Relaxed structures: La3NiIn5

One point defect at a time was put into La3NiIn5: In vacancy (9-fold site); Ni-on-In antisite (9-fold site). The perfect cell has 27 atoms. Its lattice was held, and the atoms relaxed.

La3NiIn5 (P31m), relaxed in r2SCAN:
{"group": "P31m", "cell": {"a": 7.686, "c": 4.664}, "sites": [["In", "2b", "1/3", "2/3", 0.4999], ["In", "3c", 0, 0.2321, 0.5001], ["La", "3c", 0, 0.6134, 0], ["Ni", "1a", 0, 0, 0.0001]]}

La3NiIn5 (started in P31m), relaxed in PBEsol:
{"group": "P-62m", "cell": {"a": 7.596, "c": 4.589}, "sites": [["In", "2d", "1/3", "2/3", 0.5], ["In", "3g", 0, 0.7676, 0.5], ["La", "3f", 0, 0.3881, 0], ["Ni", "1a", 0, 0, 0]]}

A neutral In vacancy (9-fold site) in La3NiIn5 (P31m), 27-atom cell, relaxed in r2SCAN:
{"group": "R3", "cell": {"a": 13.313, "c": 13.993}, "sites": [["In", "3a", 0, 0, 0.1721], ["In", "3a", 0, 0, 0.8264], ["In", "9b", 0.0063, 0.6694, 0.8336], ["In", "9b", 0.153, 0.4124, 0.8341], ["In", "9b", 0.1536, 0.4104, 0.1675], ["In", "9b", 0.1562, 0.4124, 0.4985], ["La", "9b", 0.0752, 0.8725, 0.3398], ["La", "9b", 0.0761, 0.8733, 0.9995], ["La", "9b", 0.0774, 0.8719, 0.6609], ["Ni", "9b", 0.0006, 0.3367, 0.3333]]}

A neutral In vacancy (9-fold site) in La3NiIn5 (P31m), 27-atom cell, relaxed in PBEsol:
{"group": "R3", "cell": {"a": 13.156, "c": 13.767}, "sites": [["In", "3a", 0, 0, 0.4944], ["In", "3a", 0, 0, 0.8371], ["In", "9b", 0.0062, 0.6694, 0.5002], ["In", "9b", 0.1532, 0.4123, 0.5006], ["In", "9b", 0.1548, 0.4112, 0.8347], ["In", "9b", 0.1563, 0.412, 0.1649], ["La", "9b", 0.0734, 0.8729, 0.0068], ["La", "9b", 0.0753, 0.8728, 0.666], ["La", "9b", 0.0755, 0.8719, 0.3274], ["Ni", "9b", 0.0006, 0.3357, 0.9999]]}

A neutral Ni-on-In antisite (9-fold site) in La3NiIn5 (P31m), 27-atom cell, relaxed in r2SCAN:
{"group": "R3", "cell": {"a": 13.313, "c": 13.993}, "sites": [["In", "3a", 0, 0, 0.1683], ["In", "3a", 0, 0, 0.8306], ["In", "9b", 0.0079, 0.6718, 0.8331], ["In", "9b", 0.1494, 0.4106, 0.8333], ["In", "9b", 0.1561, 0.4121, 0.4978], ["In", "9b", 0.1627, 0.418, 0.1688], ["La", "9b", 0.0694, 0.8735, 0.3429], ["La", "9b", 0.0709, 0.8725, 0.6579], ["La", "9b", 0.0754, 0.8716, 0.9996], ["Ni", "3a", 0, 0, 0.5011], ["Ni", "9b", 0.0026, 0.3335, 0.3333]]}

A neutral Ni-on-In antisite (9-fold site) in La3NiIn5 (P31m), 27-atom cell, relaxed in PBEsol:
{"group": "R3", "cell": {"a": 13.156, "c": 13.767}, "sites": [["In", "3a", 0, 0, 0.4985], ["In", "3a", 0, 0, 0.8334], ["In", "9b", 0.0077, 0.6714, 0.4997], ["In", "9b", 0.1502, 0.4109, 0.4996], ["In", "9b", 0.1562, 0.4117, 0.1646], ["In", "9b", 0.1624, 0.4176, 0.8358], ["La", "9b", 0.0681, 0.8742, 0.0097], ["La", "9b", 0.0696, 0.8727, 0.3247], ["La", "9b", 0.0747, 0.8711, 0.666], ["Ni", "3a", 0, 0, 0.168], ["Ni", "9b", 0.0001, 0.3359, 0.6666]]}
